Relaxed surfaces of MgBrI (P3m1)

Miller indices refer to the conventional cell with roughly a = 4.0 Å, c = 6.5 Å. A slab's termination, or an adsorbate's site, needn't be the most stable one. Unless it was free, the lattice is the bulk crystal's, which may come from another functional.

A (0001) slab (2 Br, 2 I and 2 Mg atoms), relaxed in r2SCAN+rVV10 with the first 2 atoms held:
6
Lattice="4.0068 0 0 -2.0034 3.47 0 0 0 24.0336" pbc="T T F"
Br 0 2.313 10.317
I 2.003 1.157 13.717
I 2.003 1.157 7.16
Mg 0 0 8.884
Mg 0 0 15.441
Br 0 2.313 16.874

A (11-20) slab (9 Br, 9 I and 9 Mg atoms), relaxed in r2SCAN+rVV10:
27
Lattice="6.9399 0 0 0 6.5568 0 0 0 30.3471" pbc="T T F"
I 4.83 5.362 6.694
Br 2.088 1.482 7.257
Mg 0.023 0.153 7.644
Mg 3.47 0.014 8.987
I 1.225 4.746 9.141
Br 5.709 1.529 9.402
I 4.638 4.811 11.062
Br 2.292 1.338 11.203
Mg 0.02 6.484 11.252
Br 5.777 1.329 13.224
I 1.162 4.7 13.165
Mg 3.472 6.447 13.154
Br 2.309 1.299 15.174
I 4.622 4.71 15.174
Mg 0.004 6.425 15.174
Br 5.777 1.329 17.123
I 1.162 4.7 17.183
Mg 3.472 6.447 17.194
Br 2.292 1.338 19.144
Mg 0.02 6.484 19.095
I 4.638 4.811 19.285
Br 5.709 1.529 20.945
I 1.225 4.746 21.206
Mg 3.47 0.014 21.36
Mg 0.023 0.153 22.703
Br 2.088 1.482 23.09
I 4.83 5.362 23.653

A (01-13) slab (9 Br, 9 I and 9 Mg atoms), relaxed in r2SCAN+rVV10 with the first 12 atoms held:
27
Lattice="4.0068 0 0 -2.0034 12.3027 0 0 0 30.5529" pbc="T T F"
I 2.003 3.976 12.297
Br 0 10.552 12.708
Mg 2.003 8.81 13.304
I 0 6.912 14.146
Br 0 1.186 14.557
Mg 0 11.746 15.153
I 2.003 9.848 15.996
Br 2.003 4.122 16.407
Mg 0 2.379 17.003
I 2.003 0.482 17.845
Br 0 7.058 18.256
Mg 2.003 5.315 18.852
Br 2.003 2.026 7.134
I 0 10.583 7.466
Mg 0 0.188 7.714
Br 0 4.744 9.042
Mg 2.003 2.996 9.608
I 0 0.996 10.387
Br 2.003 7.65 10.861
Mg 0 5.908 11.456
I 0 3.438 19.702
Br 2.003 9.914 19.942
Mg 0 8.248 20.716
I 2.003 6.395 21.59
Br 2.003 0.625 21.892
Mg 2.003 11.311 22.153
I 0 9.536 23.37

A (10-13) slab (9 Br, 9 I and 9 Mg atoms), relaxed in r2SCAN+rVV10 with the first 15 atoms held:
27
Lattice="4.0068 0 0 2.0034 12.3027 0 0 0 33.0187" pbc="T T F"
I 4.007 4.114 12.708
Mg 4.007 6.991 12.934
Br 4.007 9.712 12.913
I 2.003 1.178 14.557
Mg 2.003 4.054 14.783
Br 2.003 6.776 14.763
I 2.003 10.545 16.407
Mg 4.007 1.118 16.632
Br 4.007 3.84 16.612
I 4.007 7.609 18.256
Br 2.003 0.903 18.461
Mg 4.007 10.485 18.482
I 2.003 4.673 20.105
Mg 2.003 7.549 20.331
Br 2.003 10.27 20.311
I 4.007 1.995 8.128
I 4.007 10.259 8.97
Mg 2.003 0.72 9.568
I 2.003 7.103 10.821
Mg 2.003 9.961 11.095
Br 4.007 0.276 11.413
Br 4.007 7.399 22.127
Mg 4.007 4.672 22.179
I 4.007 1.749 22.263
Br 2.003 4.747 24.004
Mg 2.003 2.167 24.404
Br 4.007 1.807 25.983
